Relaxed surfaces of BiO3Zn7F13 (P21)

Miller indices refer to the conventional cell with roughly a = 4.7 Å, b = 4.7 Å, c = 25.1 Å, beta = 90.2°. A slab's termination, or an adsorbate's site, needn't be the most stable one. Unless it was free, the lattice is the bulk crystal's, which may come from another functional.

A (110) slab (8 Bi, 104 F, 24 O and 56 Zn atoms), relaxed in r2SCAN+rVV10 with the first 80 atoms held:
192
Lattice="6.6821 0 0 -0.0291 25.132 0 0 0 27.2419" pbc="T T F"
Bi 4.146 0.838 11.812
Zn 4.153 4.073 11.852
Zn 0.807 5.605 11.889
F 2.125 7.155 11.891
Zn 4.149 7.161 11.908
F 6.173 7.157 11.89
Zn 0.808 8.703 11.903
F 2.126 10.251 11.898
Zn 4.149 10.254 11.897
F 6.173 10.251 11.896
Zn 0.808 11.798 11.895
F 2.126 13.346 11.894
Zn 4.149 13.348 11.894
F 6.173 13.345 11.892
Zn 0.808 14.892 11.892
F 2.127 16.442 11.89
Zn 4.153 16.443 11.89
F 6.173 16.437 11.889
Zn 0.816 17.984 11.888
Zn 4.136 19.54 11.886
F 6.165 19.501 11.886
F 2.109 19.568 11.886
Zn 0.756 21.072 11.888
O 6.268 22.639 11.877
F 2.232 22.712 11.874
Zn 4.306 22.662 11.891
Bi 0.712 24.307 11.877
O 2.087 0.812 11.968
O 6.206 0.884 11.986
F 2.113 4.059 11.953
F 6.187 4.065 11.952
Zn 0.817 2.484 12.063
F 4.148 5.579 13.203
F 4.149 8.705 13.217
F 4.149 11.801 13.213
F 4.15 14.896 13.209
F 4.139 17.992 13.204
F 4.197 21.089 13.189
O 4.209 24.335 13.159
F 4.139 2.435 13.33
F 0.807 5.647 13.918
F 0.806 8.711 13.923
F 0.806 11.803 13.918
F 0.806 14.897 13.915
F 0.796 17.991 13.912
F 0.855 21.083 13.922
O 0.885 24.264 13.938
O 0.801 2.509 14.025
Bi 0.803 0.842 15.153
Zn 0.81 4.077 15.193
Zn 4.146 5.609 15.23
Zn 0.806 7.165 15.249
F 2.83 7.161 15.231
F 5.463 7.159 15.232
Zn 4.147 8.706 15.244
Zn 0.806 10.257 15.238
F 2.83 10.255 15.237
F 5.465 10.255 15.239
Zn 4.147 11.802 15.236
F 2.829 13.349 15.233
Zn 0.806 13.351 15.235
F 5.465 13.35 15.235
Zn 4.147 14.896 15.233
Zn 0.81 16.447 15.231
F 2.83 16.441 15.23
F 5.466 16.446 15.231
Zn 4.155 17.988 15.229
Zn 0.793 19.544 15.227
F 2.821 19.505 15.227
F 5.448 19.572 15.227
Zn 4.095 21.076 15.229
O 2.925 22.643 15.218
Zn 0.963 22.666 15.232
F 5.571 22.716 15.215
Bi 4.051 24.311 15.219
O 5.425 0.816 15.309
O 2.863 0.888 15.327
F 2.843 4.069 15.293
F 5.452 4.062 15.294
Zn 4.156 2.487 15.404
O 0.672 2.443 7.274
F 0.805 5.608 7.273
F 0.776 8.693 7.312
F 0.813 11.799 7.309
F 0.811 14.907 7.306
F 0.865 18.018 7.3
F 0.784 21.127 7.26
O 1.675 24.366 7.334
O 5.309 0.663 8.119
F 5.575 22.858 8.277
Bi 0.816 0.803 8.358
Zn 0.801 4.039 8.376
F 5.368 4.06 8.449
F 5.362 7.128 8.43
F 2.883 7.159 8.435
F 2.906 10.242 8.438
F 5.381 10.248 8.44
F 5.395 13.345 8.436
Zn 0.818 13.353 8.45
F 2.92 13.351 8.432
F 2.941 16.439 8.42
Zn 0.84 16.462 8.446
F 5.416 16.462 8.44
F 2.994 19.546 8.414
Zn 0.918 19.57 8.44
F 5.478 19.55 8.448
Zn 1.014 22.677 8.363
F 2.885 4.036 8.47
Zn 0.782 7.141 8.458
Zn 0.803 10.246 8.453
O 3.04 22.477 8.51
Bi 3.772 24.365 8.504
Zn 4.091 5.587 8.628
Zn 4.146 8.692 8.635
Zn 4.145 11.797 8.63
Zn 4.175 14.902 8.627
Zn 4.182 18.006 8.627
Zn 4.373 21.126 8.636
Zn 4.253 2.452 8.755
O 2.868 1.072 8.886
F 0.861 21.083 9.841
O 0.827 24.335 9.791
F 0.803 5.556 9.854
F 0.796 8.691 9.884
F 0.812 11.794 9.881
F 0.819 14.893 9.877
F 0.858 17.986 9.874
F 0.664 2.4 9.965
O 4.2 24.285 10.54
F 4.137 5.648 10.59
F 4.148 8.707 10.599
F 4.148 11.799 10.595
F 4.155 14.892 10.591
F 4.143 17.986 10.59
F 4.267 21.071 10.609
O 4.269 2.52 10.7
F 0.809 5.581 16.546
F 0.806 8.705 16.547
F 0.804 11.804 16.541
F 0.803 14.903 16.538
F 0.788 18.004 16.534
F 0.822 21.11 16.539
O 0.861 24.347 16.545
F 0.891 2.483 16.654
F 4.16 18.007 17.243
F 4.133 5.63 17.256
F 4.136 8.706 17.259
F 4.143 11.805 17.254
F 4.148 14.909 17.25
F 4.265 21.104 17.269
O 4.266 24.28 17.286
O 3.971 2.458 17.437
Zn 0.767 5.584 18.511
Zn 0.803 8.698 18.509
Zn 0.797 11.81 18.503
Zn 0.796 14.921 18.499
Zn 0.817 18.032 18.494
Zn 0.808 21.145 18.504
O 6.225 1.047 18.554
F 2.177 22.854 18.649
Bi 0.578 24.403 18.559
Bi 4.114 0.832 18.663
Zn 0.887 2.468 18.658
Zn 4.141 4.026 18.65
F 6.239 4.027 18.734
F 2.025 7.129 18.71
Zn 4.129 7.136 18.689
F 6.234 7.153 18.698
F 2.034 10.254 18.704
Zn 4.14 10.253 18.682
F 6.244 10.251 18.706
F 2.034 13.366 18.698
Zn 4.139 13.369 18.678
F 6.243 13.363 18.701
F 2.04 16.479 18.682
Zn 4.148 16.488 18.675
F 6.249 16.475 18.711
F 2.045 19.629 18.654
Zn 4.162 19.615 18.655
F 6.258 19.553 18.742
Zn 4.28 22.779 18.777
F 2.017 4.055 18.88
O 6.329 22.644 18.891
O 1.99 0.76 19.016
F 4.166 5.544 19.813
F 4.124 8.689 19.826
F 4.138 11.812 19.82
F 4.136 14.933 19.815
F 4.099 18.066 19.801
F 4.085 21.187 19.826
O 4.442 24.44 19.893
F 4.126 2.421 20.057

A (001) slab (2 Bi, 26 F, 6 O and 14 Zn atoms), relaxed in r2SCAN+rVV10:
48
Lattice="4.7234 0 0 0 4.7265 0 0 0 38.0477" pbc="T T F"
F 3.658 0.101 7.203
F 1.035 2.204 7.207
Zn 2.347 3.516 7.444
Zn 4.708 1.152 8.631
F 3.317 2.546 8.86
F 1.378 4.487 8.86
F 3.775 0.219 10.279
F 0.921 2.089 10.287
Zn 2.35 3.519 10.4
Zn 4.714 1.158 11.822
F 3.275 2.572 11.903
F 1.404 4.445 11.902
F 3.774 0.217 13.367
F 0.904 2.071 13.436
Zn 2.337 3.507 13.451
Zn 4.674 1.113 14.94
F 3.312 2.632 14.981
F 1.463 4.478 14.976
O 3.846 0.3 16.519
F 0.993 2.171 16.593
Zn 2.471 3.626 16.558
Bi 4.647 1.096 18.186
O 3.302 2.663 18.222
O 1.499 4.483 18.151
O 0.94 1.981 19.826
O 3.86 0.161 19.897
Bi 2.285 3.548 19.862
Zn 0.11 1.019 21.49
F 3.354 2.474 21.454
O 1.484 4.344 21.529
F 3.825 0.166 23.072
F 0.95 2.012 23.066
Zn 2.313 3.531 23.108
Zn 4.699 1.137 24.597
F 3.266 2.573 24.612
F 1.412 4.427 24.681
F 3.766 0.199 26.146
F 0.914 2.072 26.144
Zn 2.352 3.486 26.226
Zn 4.712 1.125 27.648
F 3.283 2.555 27.761
F 1.413 4.426 27.769
F 3.74 0.157 29.188
F 0.956 2.098 29.188
Zn 2.346 3.492 29.417
Zn 4.709 1.128 30.604
F 3.397 2.44 30.841
F 1.297 4.543 30.845

A (110) slab (12 Bi, 156 F, 36 O and 84 Zn atoms), relaxed in r2SCAN+rVV10 with the first 96 atoms held:
288
Lattice="6.6821 0 0 -0.0291 25.132 0 0 0 33.9239" pbc="T T F"
F 0.807 5.647 13.918
F 0.806 8.711 13.923
F 0.806 11.803 13.918
F 0.806 14.897 13.915
F 0.796 17.991 13.912
F 0.855 21.083 13.922
O 0.885 24.264 13.938
O 0.801 2.509 14.025
Bi 0.803 0.842 15.153
Zn 0.81 4.077 15.193
Zn 4.146 5.609 15.23
Zn 0.806 7.165 15.249
F 2.83 7.161 15.231
F 5.463 7.159 15.232
Zn 4.147 8.706 15.244
Zn 0.806 10.257 15.238
F 2.83 10.255 15.237
F 5.465 10.255 15.239
Zn 4.147 11.802 15.236
F 2.829 13.349 15.233
Zn 0.806 13.351 15.235
F 5.465 13.35 15.235
Zn 4.147 14.896 15.233
Zn 0.81 16.447 15.231
F 2.83 16.441 15.23
F 5.466 16.446 15.231
Zn 4.155 17.988 15.229
Zn 0.793 19.544 15.227
F 2.821 19.505 15.227
F 5.448 19.572 15.227
Zn 4.095 21.076 15.229
O 2.925 22.643 15.218
Zn 0.963 22.666 15.232
F 5.571 22.716 15.215
Bi 4.051 24.311 15.219
O 5.425 0.816 15.309
O 2.863 0.888 15.327
F 2.843 4.069 15.293
F 5.452 4.062 15.294
Zn 4.156 2.487 15.404
F 0.805 5.583 16.544
F 0.795 17.996 16.545
F 0.854 21.092 16.53
O 0.866 24.339 16.5
F 0.806 8.709 16.558
F 0.806 11.805 16.554
F 0.806 14.9 16.55
F 0.796 2.439 16.671
F 4.146 5.651 17.259
F 4.145 8.715 17.264
F 4.145 11.807 17.26
F 4.145 14.901 17.256
F 4.135 17.995 17.253
F 4.194 21.087 17.263
O 4.224 24.268 17.279
O 4.14 2.513 17.366
Bi 4.142 0.846 18.494
Zn 4.148 4.081 18.534
F 2.108 4.066 18.635
F 6.182 4.073 18.635
Zn 0.803 5.613 18.571
F 2.12 7.162 18.573
Zn 4.145 7.169 18.59
F 6.169 7.164 18.572
Zn 0.804 8.71 18.585
F 2.122 10.259 18.58
Zn 4.145 10.261 18.579
F 6.168 10.259 18.579
Zn 0.804 11.806 18.577
F 2.121 13.354 18.576
Zn 4.145 13.355 18.576
F 6.168 13.353 18.574
Zn 0.804 14.9 18.574
F 2.123 16.45 18.572
F 6.169 16.444 18.571
Zn 4.149 16.451 18.572
Zn 0.811 17.992 18.57
Zn 4.132 19.548 18.568
F 6.16 19.508 18.568
F 2.104 19.576 18.568
Zn 0.752 21.08 18.57
O 6.264 22.646 18.559
F 2.228 22.72 18.556
Zn 4.302 22.67 18.573
Bi 0.708 24.315 18.56
O 2.082 0.82 18.65
O 6.202 0.892 18.668
Zn 0.813 2.491 18.745
O 4.204 24.342 19.841
F 4.144 5.587 19.885
F 4.145 8.713 19.899
F 4.145 11.808 19.895
F 4.145 14.904 19.891
F 4.134 18 19.887
F 4.192 21.096 19.871
F 4.135 2.443 20.012
O 0.695 2.449 7.248
F 0.807 5.622 7.248
F 0.799 21.133 7.237
F 0.782 8.7 7.302
F 0.814 11.803 7.304
F 0.812 14.911 7.302
F 0.862 18.018 7.289
O 1.697 24.376 7.312
O 5.304 0.673 8.084
F 5.572 22.86 8.248
Bi 0.816 0.809 8.335
Zn 0.792 4.048 8.339
Zn 1.014 22.684 8.34
F 5.36 4.063 8.431
Zn 0.777 7.146 8.441
Zn 0.803 10.25 8.444
Zn 0.823 13.357 8.441
Zn 0.846 16.466 8.438
F 2.991 19.544 8.44
Zn 0.918 19.575 8.414
F 2.872 4.044 8.497
F 5.36 7.132 8.459
F 2.877 7.159 8.484
F 2.904 10.245 8.481
F 5.383 10.249 8.478
F 5.402 13.348 8.482
F 2.924 13.353 8.468
F 2.946 16.443 8.456
F 5.425 16.466 8.491
F 5.479 19.556 8.465
O 3.037 22.485 8.522
Bi 3.776 24.37 8.472
Zn 4.09 5.589 8.687
Zn 4.143 8.694 8.697
Zn 4.148 11.799 8.693
Zn 4.179 14.905 8.689
Zn 4.187 18.01 8.692
Zn 4.36 21.125 8.668
Zn 4.236 2.464 8.763
O 2.863 1.071 8.901
F 0.781 5.547 9.83
F 0.847 21.087 9.817
O 0.793 24.34 9.761
F 0.604 2.379 9.946
F 0.787 8.69 9.877
F 0.816 11.796 9.877
F 0.835 14.896 9.875
F 0.875 17.994 9.867
O 4.219 24.291 10.51
F 4.152 5.621 10.642
F 4.158 14.899 10.647
F 4.147 18.005 10.649
F 4.283 21.077 10.638
O 4.312 2.522 10.707
F 4.154 8.696 10.654
F 4.149 11.797 10.651
Bi 4.122 0.825 11.784
Zn 0.824 5.595 11.846
Zn 0.755 21.078 11.841
F 2.236 22.725 11.815
Bi 0.702 24.314 11.848
O 2.066 0.835 11.942
F 2.114 4.019 11.907
Zn 4.155 4.034 11.931
F 2.134 7.144 11.895
F 6.167 7.144 11.912
Zn 0.804 8.696 11.875
F 2.135 10.243 11.92
F 6.163 10.25 11.923
Zn 0.812 11.797 11.871
F 2.142 13.344 11.925
F 6.169 13.347 11.914
Zn 0.819 14.896 11.868
F 2.152 16.442 11.93
F 6.179 16.445 11.903
Zn 0.841 17.991 11.861
F 6.174 19.497 11.915
F 2.133 19.591 11.903
O 6.26 22.645 11.886
Zn 4.303 22.709 11.887
O 6.175 0.859 12.046
Zn 0.759 2.476 12.025
F 6.188 4.09 12.016
Zn 4.154 7.14 11.979
Zn 4.15 10.246 11.971
Zn 4.156 13.35 11.968
Zn 4.169 16.455 11.964
Zn 4.151 19.568 11.971
O 4.158 24.334 13.146
F 4.12 5.562 13.231
F 4.148 8.693 13.248
F 4.151 11.797 13.245
F 4.162 14.901 13.242
F 4.145 18.005 13.238
F 4.197 21.131 13.209
F 4.105 2.419 13.333
F 0.825 5.635 20.589
F 0.815 8.706 20.582
F 0.813 11.81 20.573
F 0.819 14.913 20.57
F 0.829 18.021 20.571
F 0.92 21.114 20.589
O 0.932 24.272 20.618
O 0.887 2.526 20.687
Bi 0.848 0.853 21.791
Zn 0.827 4.072 21.835
Zn 0.81 10.26 21.846
Zn 0.811 13.365 21.843
Zn 0.817 16.473 21.839
Zn 0.809 19.582 21.847
F 5.625 22.701 21.815
O 5.475 0.872 21.901
Zn 4.159 5.593 21.944
F 2.829 7.144 21.918
F 5.478 7.149 21.892
Zn 0.812 7.159 21.868
Zn 4.153 8.703 21.947
F 2.824 10.254 21.909
F 5.478 10.255 21.895
Zn 4.151 11.809 21.939
F 2.825 13.362 21.907
F 5.48 13.358 21.887
Zn 4.156 14.911 21.935
F 2.828 16.464 21.913
F 5.484 16.462 21.871
Zn 4.165 18.01 21.929
F 5.476 19.582 21.851
Zn 1.02 22.696 21.872
F 5.467 4.04 21.983
F 2.829 19.55 21.961
Zn 4.142 21.103 21.96
O 2.966 22.675 21.983
Bi 4.143 24.322 21.954
O 2.884 0.875 22.115
F 2.861 4.035 22.067
Zn 4.185 2.465 22.19
F 0.795 5.573 23.194
F 0.802 8.704 23.179
F 0.806 11.811 23.168
F 0.797 14.921 23.163
F 0.78 18.031 23.167
F 0.771 21.141 23.19
O 0.747 24.354 23.181
F 0.729 2.449 23.332
F 4.167 8.708 23.943
F 4.162 11.813 23.935
F 4.184 14.924 23.931
F 4.204 18.029 23.926
F 4.194 5.628 23.96
F 4.411 21.126 23.971
O 4.465 24.306 24.008
O 4.274 2.441 24.19
Zn 0.811 8.704 25.136
Zn 0.817 11.819 25.123
Zn 0.809 14.934 25.118
Zn 0.858 18.049 25.121
F 2.225 22.755 25.088
Zn 0.817 5.586 25.155
Zn 0.746 21.16 25.15
Bi 0.762 24.394 25.202
O 2.066 0.873 25.274
Zn 0.792 2.464 25.331
F 2.053 7.143 25.336
F 2.052 10.258 25.337
F 2.054 13.38 25.325
F 2.067 16.486 25.298
Zn 4.171 19.63 25.345
F 2.061 19.668 25.268
Bi 4.19 0.824 25.431
F 2.046 4.015 25.405
Zn 4.159 4.027 25.37
Zn 4.157 7.137 25.383
F 6.26 7.146 25.381
Zn 4.156 10.259 25.369
F 6.259 10.261 25.356
Zn 4.157 13.38 25.364
F 6.26 13.371 25.35
Zn 4.175 16.503 25.361
F 6.274 16.495 25.373
F 6.277 19.548 25.444
F 6.272 4.063 25.546
Zn 4.33 22.801 25.489
O 6.294 0.912 25.726
O 6.402 22.738 25.705
F 4.108 5.55 26.517
F 4.145 8.696 26.509
F 4.144 11.82 26.5
F 4.153 14.945 26.495
F 4.072 18.079 26.481
F 4.14 21.201 26.515
O 3.983 24.388 26.629
F 4.035 2.423 26.796
